Relaxed structures from a DFT study of W on Ta's site at the stacking fault on (0001) in TaSi2 (P6222)

They can include metastable forms and reference structures, such as a clean host or a free molecule. Learned potentials proposed many of the starting structures, and made any amorphous part.

A guest at one site (Si96Ta47W), relaxed in r2SCAN:
144
Lattice="9.5525 0 0 -4.7762 8.2727 0 -1.1941 2.0682 26.3505" pbc="T T T"
Si 1.135 0.656 1.038
Si 5.911 0.656 1.039
Ta -1.194 2.069 1.038
Ta 3.582 2.069 1.038
Si 1.253 3.482 1.039
Si 6.029 3.482 1.038
Si -1.253 4.792 1.039
Si 3.523 4.792 1.039
Ta -3.582 6.206 1.039
Ta 1.194 6.206 1.038
Si -1.135 7.618 1.039
Si 3.641 7.618 1.039
Si -0.001 1.31 3.227
Si 4.775 1.31 3.227
Si 2.388 2.825 3.227
Si 7.165 2.825 3.227
Ta -0.001 4.136 3.227
Ta 4.776 4.135 3.227
Si -2.389 5.446 3.227
Si 2.387 5.446 3.227
Si 0 6.961 3.227
Si 4.776 6.962 3.227
Ta -2.389 8.272 3.227
Ta 2.387 8.272 3.227
Si 3.64 0.655 5.416
Si 8.416 0.655 5.416
Ta 1.193 2.068 5.412
Ta 5.969 2.068 5.412
Si -1.254 3.481 5.416
Si 3.523 3.481 5.416
Si 1.251 4.791 5.416
Si 6.028 4.79 5.416
Ta -1.195 6.204 5.412
Ta 3.581 6.204 5.412
Si -3.642 7.617 5.416
Si 1.134 7.618 5.417
Si 1.135 0.659 7.602
Si 5.91 0.659 7.604
Ta -1.195 2.069 7.607
Ta 3.58 2.066 7.606
Si 1.251 3.475 7.604
Si 6.027 3.476 7.604
Si -1.253 4.795 7.603
Si 3.523 4.796 7.604
Ta 1.194 6.205 7.606
Ta 5.969 6.203 7.607
Si -1.135 7.612 7.604
Si 3.639 7.612 7.602
Si -0.002 1.285 9.785
Si 4.775 1.287 9.79
Si 7.161 2.849 9.789
Si 2.387 2.854 9.788
Ta 0.002 4.136 9.808
Ta 4.771 4.134 9.809
Si -2.388 5.421 9.788
Si 2.386 5.416 9.788
Si -0.002 6.983 9.791
Si 4.775 6.985 9.786
Ta -2.388 8.274 9.805
Ta 2.386 8.268 9.806
Ta 1.192 2.057 11.939
Ta 5.964 2.075 11.945
Ta -1.191 6.19 11.944
Ta 3.581 6.208 11.939
Si -1.202 3.339 11.992
Si 3.555 3.343 12.007
Si 1.219 4.923 12.006
Si 5.977 4.928 11.992
Si -3.592 7.48 11.989
Si 1.183 7.469 11.995
Si -1.184 9.071 11.995
Si 3.59 9.06 11.989
Si 7.167 1.347 14.223
Si 2.39 1.37 14.222
Si 0.012 2.78 14.224
Si 4.77 2.781 14.223
Ta -2.387 4.134 14.203
W 2.389 4.135 14.211
Si 0.008 5.488 14.222
Si 4.765 5.489 14.223
Si -2.39 6.923 14.223
Si 2.387 6.899 14.223
Ta -4.776 8.271 14.205
Ta 0.001 8.271 14.207
Si -1.211 3.371 16.44
Si 3.55 3.373 16.428
Si 1.229 4.902 16.428
Si 5.992 4.904 16.439
Si -3.603 7.514 16.443
Si 1.172 7.504 16.438
Si -1.169 9.044 16.437
Si 3.607 9.033 16.442
Ta 1.196 2.063 16.486
Ta 5.968 2.077 16.482
Ta -1.187 6.198 16.482
Ta 3.586 6.212 16.485
Si 2.46 2.727 18.636
Si 7.234 2.726 18.638
Ta 0.002 4.14 18.63
Ta 4.775 4.137 18.63
Si -2.455 5.549 18.637
Si 2.32 5.549 18.636
Si 0.07 6.862 18.636
Si 4.846 6.862 18.639
Ta -2.387 8.276 18.632
Ta 2.388 8.273 18.632
Si -4.844 9.686 18.639
Si -0.067 9.686 18.636
Si -0.054 2.724 20.821
Si 4.722 2.723 20.821
Ta -2.387 4.138 20.824
Ta 2.389 4.138 20.824
Si 0.057 5.553 20.821
Si 4.833 5.552 20.821
Si -2.442 6.86 20.822
Si 2.334 6.859 20.821
Ta -4.775 8.274 20.826
Ta 0.001 8.275 20.824
Si -2.331 9.69 20.821
Si 2.445 9.688 20.822
Ta 1.195 2.069 23.015
Ta 5.971 2.07 23.015
Si -1.194 3.38 23.012
Si 3.583 3.38 23.012
Si 1.195 4.896 23.012
Si 5.971 4.896 23.012
Ta -1.193 6.205 23.015
Ta 3.583 6.206 23.015
Si -3.581 7.516 23.013
Si 1.194 7.516 23.012
Si -1.193 9.032 23.012
Si 3.582 9.032 23.013
Si 2.447 2.725 25.201
Si 7.223 2.725 25.201
Ta 0 4.138 25.201
Ta 4.776 4.138 25.201
Si 2.329 5.55 25.201
Si -2.447 5.55 25.201
Si 0.059 6.862 25.201
Si 4.835 6.861 25.201
Ta -2.389 8.274 25.201
Ta 2.388 8.274 25.201
Si -4.835 9.686 25.201
Si -0.059 9.686 25.201

A guest at one site (Si96Ta47W), relaxed in r2SCAN:
144
Lattice="9.5525 0 0 -4.7762 8.2727 0 -1.1941 2.0682 26.3505" pbc="T T T"
Si 1.135 0.655 1.041
Si 5.911 0.655 1.041
Ta -1.194 2.069 1.04
Ta 3.582 2.07 1.04
Si 1.253 3.482 1.041
Si 6.029 3.482 1.041
Si -1.253 4.792 1.041
Si 3.523 4.792 1.041
Ta -3.583 6.205 1.04
Ta 1.194 6.205 1.04
Si -1.135 7.618 1.04
Si 3.641 7.618 1.041
Si -0.001 1.31 3.229
Si 4.775 1.31 3.229
Si 2.388 2.826 3.229
Si 7.164 2.825 3.228
Ta -0.001 4.136 3.23
Ta 4.775 4.135 3.229
Si -2.39 5.446 3.228
Si 2.388 5.447 3.229
Si 0.001 6.962 3.228
Si 4.776 6.962 3.229
Ta -2.389 8.272 3.229
Ta 2.388 8.273 3.229
Si 3.639 0.657 5.419
Si 8.415 0.654 5.42
Ta 1.193 2.068 5.414
Ta 5.969 2.068 5.414
Si -1.253 3.479 5.419
Si 3.524 3.481 5.42
Si 1.252 4.79 5.419
Si 6.027 4.791 5.419
Ta -1.194 6.204 5.412
Ta 3.581 6.205 5.416
Si -3.641 7.618 5.419
Si 1.136 7.617 5.419
Si 1.133 0.659 7.603
Si 5.911 0.659 7.605
Ta -1.191 2.068 7.612
Ta 3.578 2.068 7.612
Si 1.254 3.475 7.604
Si 6.028 3.476 7.606
Si -1.256 4.794 7.599
Si 3.521 4.794 7.606
Ta -3.583 6.206 7.609
Ta 1.193 6.202 7.609
Si -1.134 7.614 7.599
Si 3.642 7.615 7.606
Si 0.014 1.282 9.803
Si 4.772 1.287 9.789
Si 7.166 2.847 9.79
Si 2.371 2.852 9.804
Ta -0.001 4.148 9.795
Ta 4.767 4.126 9.807
Si -2.39 5.426 9.785
Si 2.388 5.416 9.792
Si -0.001 6.981 9.786
Si 4.773 6.991 9.793
Ta -2.388 8.258 9.795
Ta 2.396 8.281 9.807
W 1.192 2.064 11.924
Ta 5.969 2.066 11.938
Ta -1.196 6.202 11.936
Ta 3.581 6.201 11.94
Si -1.188 3.343 11.981
Si 3.558 3.342 11.991
Si 1.203 4.917 11.985
Si 5.979 4.933 11.987
Si -3.592 7.489 11.984
Si 1.184 7.472 11.987
Si -1.201 9.061 11.981
Si 3.605 9.062 11.99
Si 2.371 1.363 14.2
Si 7.17 1.352 14.218
Si 0.018 2.77 14.201
Si 4.772 2.781 14.218
Ta -2.378 4.131 14.193
Ta 2.391 4.138 14.206
Si 0.007 5.485 14.217
Si 4.777 5.493 14.223
Si -2.394 6.921 14.217
Si 2.388 6.913 14.224
Ta -0.008 8.275 14.193
Ta 4.774 8.268 14.206
Si -1.213 3.37 16.437
Si 3.559 3.372 16.439
Si 1.219 4.905 16.441
Si 5.998 4.9 16.436
Si -3.605 7.505 16.441
Si 1.17 7.511 16.437
Si -1.172 9.041 16.436
Si 3.608 9.039 16.439
Ta 1.196 2.069 16.475
Ta 5.972 2.069 16.481
Ta -1.192 6.205 16.483
Ta 3.584 6.206 16.491
Si 2.455 2.727 18.636
Si 7.235 2.727 18.636
Ta -0.002 4.138 18.635
Ta 4.775 4.138 18.632
Si -2.455 5.547 18.637
Si 2.319 5.547 18.64
Si 0.069 6.864 18.638
Si 4.847 6.864 18.64
Ta -2.386 8.274 18.635
Ta 2.39 8.273 18.633
Si -4.84 9.685 18.636
Si -0.069 9.685 18.635
Si -0.055 2.722 20.824
Si 4.721 2.723 20.822
Ta -2.387 4.137 20.826
Ta 2.39 4.138 20.827
Si 0.058 5.553 20.824
Si 4.833 5.552 20.824
Si -2.443 6.859 20.824
Si 2.333 6.859 20.824
Ta -4.776 8.274 20.827
Ta 0 8.275 20.826
Si -2.331 9.69 20.824
Si 2.445 9.689 20.822
Ta 1.194 2.069 23.018
Ta 5.971 2.069 23.017
Si -1.194 3.379 23.014
Si 3.583 3.38 23.014
Si 1.194 4.895 23.014
Si 5.971 4.895 23.014
Ta -1.194 6.206 23.017
Ta 3.582 6.206 23.017
Si -3.582 7.516 23.014
Si 1.194 7.516 23.014
Si -1.194 9.032 23.014
Si 3.582 9.031 23.014
Si 2.447 2.725 25.203
Si 7.223 2.725 25.203
Ta -0.001 4.138 25.203
Ta 4.776 4.137 25.203
Si -2.447 5.549 25.203
Si 2.329 5.55 25.203
Si 0.059 6.861 25.203
Si 4.835 6.861 25.203
Ta -2.388 8.274 25.203
Ta 2.388 8.274 25.203
Si -4.835 9.686 25.203
Si -0.059 9.686 25.203

A guest at one site (Si96Ta47W), relaxed in r2SCAN:
144
Lattice="9.5525 0 0 -4.7762 8.2727 0 -1.1941 2.0682 26.3505" pbc="T T T"
Si 1.134 0.656 1.041
Si 5.911 0.655 1.042
Ta -1.194 2.069 1.042
Ta 3.582 2.069 1.042
Si 1.253 3.482 1.042
Si 6.029 3.482 1.042
Si -1.253 4.791 1.042
Si 3.523 4.792 1.042
Ta -3.582 6.205 1.042
Ta 1.194 6.205 1.042
Si -1.135 7.618 1.041
Si 3.641 7.619 1.042
Si -0.001 1.311 3.23
Si 4.776 1.311 3.23
Si 2.389 2.825 3.23
Si 7.164 2.825 3.231
Ta 0 4.136 3.231
Ta 4.776 4.136 3.231
Si -2.389 5.447 3.23
Si 2.387 5.447 3.231
Si 0 6.961 3.23
Si 4.776 6.962 3.23
Ta -2.388 8.272 3.228
Ta 2.387 8.272 3.229
Si 3.641 0.654 5.415
Si 8.415 0.656 5.419
Ta 1.195 2.07 5.417
Ta 5.969 2.069 5.417
Si -1.255 3.481 5.42
Si 3.523 3.483 5.419
Si 1.254 4.792 5.42
Si 6.028 4.789 5.419
Ta -1.197 6.203 5.417
Ta 3.583 6.204 5.417
Si -3.642 7.618 5.415
Si 1.136 7.616 5.419
Si 1.135 0.66 7.6
Si 5.905 0.66 7.604
Ta 3.575 2.061 7.6
Ta 8.347 2.071 7.614
Si 1.257 3.479 7.605
Si 6.021 3.486 7.613
Si -1.259 4.793 7.605
Si 3.53 4.785 7.613
Ta -3.577 6.211 7.6
Ta 1.204 6.202 7.613
Si -1.136 7.612 7.6
Si 3.646 7.612 7.605
Si 0.001 1.284 9.785
Si 4.777 1.296 9.784
Si 2.401 2.848 9.781
Si 7.147 2.849 9.791
Ta -0.001 4.135 9.799
W 4.776 4.135 9.79
Si -2.402 5.422 9.78
Si 2.403 5.422 9.79
Si -0.003 6.987 9.787
Si 4.773 6.973 9.785
Ta -2.389 8.272 9.795
Ta 2.387 8.271 9.798
Ta 1.201 2.074 11.927
Ta 5.968 2.055 11.939
Ta -1.204 6.192 11.927
Ta 3.581 6.213 11.938
Si -1.21 3.341 11.983
Si 3.588 3.342 11.965
Si 1.209 4.927 11.983
Si 5.963 4.927 11.965
Si -3.594 7.472 11.981
Si 1.18 7.479 11.987
Si -1.182 9.069 11.981
Si 3.594 9.061 11.987
Si 2.392 1.355 14.214
Si 7.165 1.356 14.221
Si 0 2.781 14.217
Si 4.775 2.783 14.223
Ta 2.392 4.135 14.197
Ta 7.162 4.135 14.197
Si 0.001 5.489 14.217
Si 4.778 5.488 14.222
Si -2.39 6.915 14.214
Si 2.388 6.912 14.221
Ta 0.002 8.274 14.198
Ta 4.776 8.269 14.198
Si -1.217 3.371 16.438
Si 3.559 3.372 16.44
Si 1.219 4.903 16.437
Si 5.996 4.903 16.439
Si -3.604 7.508 16.44
Si 1.17 7.509 16.44
Si -1.169 9.039 16.439
Si 3.608 9.038 16.439
Ta 1.196 2.07 16.483
Ta 5.972 2.069 16.488
Ta -1.193 6.204 16.483
Ta 3.584 6.205 16.488
Si 2.457 2.727 18.639
Si 7.234 2.727 18.639
Ta 0 4.138 18.635
Ta 4.776 4.137 18.635
Si -2.455 5.549 18.639
Si 2.32 5.548 18.639
Si 0.068 6.864 18.638
Si 4.846 6.864 18.639
Ta -2.388 8.274 18.636
Ta 2.388 8.274 18.635
Si -4.842 9.684 18.638
Si -0.068 9.684 18.639
Si -0.055 2.722 20.824
Si 4.721 2.722 20.825
Ta -2.387 4.138 20.828
Ta 2.389 4.138 20.828
Si 0.057 5.553 20.824
Si 4.833 5.553 20.825
Si -2.444 6.859 20.825
Si 2.333 6.859 20.825
Ta -4.775 8.274 20.828
Ta 0.001 8.274 20.828
Si -2.331 9.689 20.825
Si 2.446 9.689 20.825
Ta 1.194 2.069 23.019
Ta 5.971 2.069 23.019
Si -1.193 3.38 23.015
Si 3.583 3.38 23.015
Si 1.194 4.895 23.015
Si 5.97 4.895 23.015
Ta -1.194 6.205 23.019
Ta 3.582 6.205 23.019
Si -3.582 7.516 23.015
Si 1.195 7.516 23.015
Si -1.194 9.032 23.015
Si 3.582 9.031 23.015
Si 2.447 2.725 25.205
Si 7.223 2.725 25.205
Ta -0.001 4.138 25.204
Ta 4.776 4.138 25.204
Si -2.447 5.55 25.205
Si 2.329 5.55 25.205
Si 0.059 6.861 25.205
Si 4.835 6.861 25.205
Ta -2.389 8.274 25.204
Ta 2.387 8.274 25.204
Si -4.835 9.686 25.205
Si -0.059 9.686 25.205

A guest at one site (Si96Ta47W), relaxed in r2SCAN:
144
Lattice="9.5525 0 0 -4.7762 8.2727 0 -1.1941 2.0682 26.3505" pbc="T T T"
Si 1.15 0.664 1.039
Si 5.903 0.666 1.033
Ta -1.194 2.069 1.04
W 3.581 2.068 1.038
Si 1.261 3.472 1.033
Si 6.014 3.473 1.039
Si -1.253 4.792 1.039
Si 3.528 4.779 1.044
Ta -3.583 6.205 1.037
Ta 1.194 6.205 1.039
Si -1.14 7.63 1.044
Si 3.641 7.618 1.038
Si 0.003 1.308 3.22
Si 4.759 1.315 3.21
Si 2.405 2.822 3.21
Si 7.161 2.828 3.22
Ta 0.008 4.127 3.217
Ta 4.778 4.147 3.229
Si 2.388 5.442 3.222
Si -2.391 5.45 3.225
Si 0 6.967 3.222
Si 4.778 6.958 3.225
Ta -2.391 8.262 3.229
Ta 2.379 8.281 3.217
Si 3.641 0.656 5.409
Si 8.415 0.654 5.409
Ta 1.196 2.069 5.402
Ta 5.967 2.068 5.402
Si -1.252 3.483 5.409
Si 3.522 3.481 5.409
Si 1.253 4.788 5.408
Si 6.029 4.79 5.413
Ta -1.195 6.207 5.405
Ta 3.581 6.203 5.405
Si -3.642 7.62 5.413
Si 1.134 7.621 5.408
Si 1.134 0.661 7.596
Si 5.91 0.659 7.595
Ta -1.195 2.068 7.598
Ta 3.581 2.068 7.597
Si 1.253 3.477 7.595
Si 6.029 3.476 7.596
Si -1.254 4.796 7.596
Si 3.522 4.795 7.595
Ta -3.583 6.205 7.6
Ta 1.194 6.205 7.597
Si -1.136 7.614 7.595
Si 3.64 7.613 7.596
Si 0 1.287 9.78
Si 4.776 1.287 9.78
Si 2.386 2.849 9.781
Si 7.163 2.849 9.781
Ta 0 4.136 9.795
Ta 4.776 4.136 9.795
Si -2.388 5.422 9.781
Si 2.388 5.423 9.78
Si -0.002 6.985 9.781
Si 4.774 6.986 9.782
Ta -2.389 8.272 9.795
Ta 2.387 8.273 9.795
Ta 1.193 2.066 11.935
Ta 5.969 2.065 11.935
Ta -1.195 6.202 11.935
Ta 3.581 6.202 11.935
Si -1.205 3.341 11.987
Si 3.571 3.341 11.987
Si 1.205 4.928 11.987
Si 5.981 4.928 11.987
Si -3.593 7.478 11.987
Si 1.183 7.478 11.987
Si -1.183 9.064 11.987
Si 3.593 9.064 11.987
Si 2.39 1.352 14.223
Si 7.166 1.352 14.223
Si 0 2.781 14.223
Si 4.776 2.781 14.223
Ta -2.387 4.135 14.206
Ta 2.389 4.135 14.206
Si 0.002 5.488 14.223
Si 4.778 5.489 14.223
Si -2.388 6.918 14.223
Si 2.388 6.918 14.224
Ta -4.776 8.271 14.206
Ta 0.001 8.271 14.207
Si -1.216 3.37 16.445
Si 3.56 3.37 16.445
Si 1.219 4.903 16.444
Si 5.995 4.902 16.444
Si -3.604 7.507 16.444
Si 1.172 7.507 16.445
Si -1.169 9.039 16.444
Si 3.607 9.039 16.444
Ta 1.196 2.068 16.492
Ta 5.972 2.068 16.491
Ta -1.192 6.205 16.492
Ta 3.584 6.205 16.492
Si 2.457 2.727 18.644
Si 7.234 2.727 18.643
Ta 0 4.137 18.641
Ta 4.776 4.137 18.641
Si -2.456 5.547 18.643
Si 2.32 5.547 18.644
Si 0.07 6.864 18.644
Si 4.846 6.863 18.644
Ta -2.388 8.274 18.641
Ta 2.388 8.273 18.641
Si -4.844 9.683 18.644
Si -0.068 9.684 18.644
Si -0.054 2.721 20.829
Si 4.72 2.722 20.83
Ta -2.388 4.137 20.831
Ta 2.389 4.137 20.834
Si 0.058 5.552 20.83
Si 4.832 5.553 20.83
Si -2.443 6.858 20.829
Si 2.333 6.858 20.83
Ta -4.776 8.274 20.833
Ta 0.001 8.274 20.834
Si -2.331 9.689 20.83
Si 2.444 9.689 20.829
Ta 1.195 2.071 23.025
Ta 5.968 2.07 23.023
Si -1.193 3.378 23.015
Si 3.581 3.379 23.019
Si 1.196 4.895 23.02
Si 5.97 4.896 23.015
Ta -1.192 6.203 23.024
Ta 3.581 6.203 23.026
Si -3.581 7.517 23.02
Si 1.196 7.513 23.021
Si -1.196 9.034 23.021
Si 3.581 9.03 23.02
Si 2.451 2.74 25.219
Si 7.221 2.728 25.203
Ta -0.011 4.141 25.199
Ta 4.786 4.134 25.199
Si -2.445 5.547 25.203
Si 2.325 5.534 25.219
Si 0.063 6.859 25.207
Si 4.835 6.856 25.209
Ta -2.392 8.285 25.211
Ta 2.391 8.262 25.211
Si -4.835 9.691 25.209
Si -0.063 9.688 25.207

A guest at one site (Si96Ta47W), relaxed in r2SCAN:
144
Lattice="9.5525 0 0 -4.7762 8.2727 0 -1.1941 2.0682 26.3505" pbc="T T T"
Si 1.137 0.658 1.038
Si 5.907 0.671 1.023
Ta -1.184 2.072 1.042
Ta 3.571 2.065 1.042
Si 1.251 3.479 1.038
Si 6.033 3.467 1.023
Si -1.257 4.789 1.035
Si 3.523 4.787 1.033
Ta 1.197 6.217 1.03
Ta 5.967 6.194 1.03
Si -1.132 7.621 1.035
Si 3.642 7.623 1.033
Si -0.002 1.309 3.225
Si 4.777 1.31 3.221
Si 2.389 2.827 3.226
Si 7.163 2.826 3.222
Ta -0.003 4.135 3.221
Ta 4.777 4.134 3.219
Si -2.391 5.445 3.22
Si 2.386 5.448 3.221
Si 0.002 6.964 3.22
Si 4.778 6.961 3.221
Ta -2.386 8.274 3.221
Ta 2.387 8.274 3.218
Si 3.64 0.655 5.409
Si 8.415 0.654 5.41
Ta 1.193 2.069 5.407
Ta 5.969 2.069 5.405
Si -1.254 3.481 5.409
Si 3.524 3.482 5.41
Si 1.251 4.791 5.41
Si 6.028 4.791 5.409
Ta -1.195 6.205 5.405
Ta 3.581 6.205 5.406
Si -3.641 7.618 5.41
Si 1.135 7.618 5.409
Si 1.134 0.659 7.597
Si 5.91 0.659 7.597
Ta 3.581 2.068 7.599
Ta 8.357 2.068 7.599
Si 1.253 3.477 7.598
Si 6.029 3.477 7.597
Si -1.255 4.796 7.597
Si 3.522 4.796 7.597
Ta -3.583 6.204 7.6
Ta 1.193 6.205 7.599
Si -1.135 7.613 7.597
Si 3.641 7.613 7.597
Si -0.001 1.287 9.782
Si 4.776 1.286 9.781
Si 2.387 2.848 9.783
Si 7.162 2.849 9.783
Ta -0.001 4.136 9.797
Ta 4.776 4.136 9.796
Si -2.388 5.423 9.782
Si 2.387 5.423 9.782
Si -0.002 6.985 9.783
Si 4.775 6.985 9.783
Ta -2.389 8.272 9.796
Ta 2.387 8.272 9.796
Ta 1.193 2.066 11.936
Ta 5.969 2.065 11.936
Ta -1.195 6.202 11.936
Ta 3.581 6.202 11.936
Si -1.206 3.341 11.989
Si 3.571 3.341 11.988
Si 1.205 4.927 11.989
Si 5.981 4.928 11.988
Si -3.593 7.478 11.988
Si 1.183 7.478 11.988
Si -1.183 9.064 11.988
Si 3.593 9.064 11.989
Si 2.39 1.351 14.224
Si 7.166 1.352 14.224
Si -0.001 2.781 14.224
Si 4.775 2.781 14.225
Ta -2.387 4.135 14.207
Ta 2.389 4.135 14.207
Si 0.002 5.489 14.224
Si 4.778 5.488 14.224
Si -2.389 6.918 14.225
Si 2.387 6.918 14.225
Ta -4.775 8.271 14.208
Ta 0.001 8.271 14.207
Si -1.216 3.37 16.446
Si 3.56 3.37 16.446
Si 1.219 4.903 16.445
Si 5.996 4.903 16.445
Si -3.604 7.507 16.446
Si 1.171 7.507 16.445
Si -1.169 9.039 16.445
Si 3.608 9.039 16.445
Ta 1.196 2.069 16.493
Ta 5.972 2.068 16.493
Ta -1.193 6.204 16.493
Ta 3.584 6.205 16.493
Si 2.457 2.727 18.646
Si 7.234 2.728 18.645
Ta 0 4.137 18.641
Ta 4.776 4.137 18.642
Si -2.455 5.547 18.646
Si 2.321 5.546 18.645
Si 0.069 6.864 18.645
Si 4.845 6.862 18.646
Ta -2.388 8.274 18.643
Ta 2.388 8.273 18.64
Si -4.843 9.683 18.645
Si -0.067 9.685 18.646
Si -0.054 2.721 20.83
Si 4.72 2.723 20.83
Ta -2.389 4.137 20.836
Ta 2.391 4.137 20.837
Si 0.055 5.553 20.83
Si 4.835 5.551 20.83
Si -2.444 6.856 20.831
Si 2.332 6.857 20.826
Ta -4.776 8.271 20.834
Ta 0.001 8.276 20.834
Si -2.33 9.692 20.831
Si 2.446 9.691 20.826
Ta 1.203 2.077 23.027
Ta 5.973 2.058 23.015
Si -1.197 3.377 23.021
Si 3.598 3.384 23.031
Si 1.198 4.898 23.021
Si 5.956 4.89 23.032
Ta -1.202 6.197 23.027
Ta 3.58 6.215 23.015
Si -3.582 7.511 23.019
Si 1.196 7.519 23.016
Si -1.193 9.036 23.019
Si 3.581 9.029 23.016
Si 2.455 2.736 25.208
Si 7.209 2.733 25.203
Ta 0 4.137 25.201
W 4.776 4.138 25.203
Si -2.455 5.539 25.208
Si 2.344 5.541 25.203
Si 4.831 6.849 25.198
Si 0.058 6.861 25.203
Ta -2.389 8.274 25.203
Ta 2.387 8.274 25.204
Si -4.835 9.686 25.203
Si -0.054 9.698 25.198
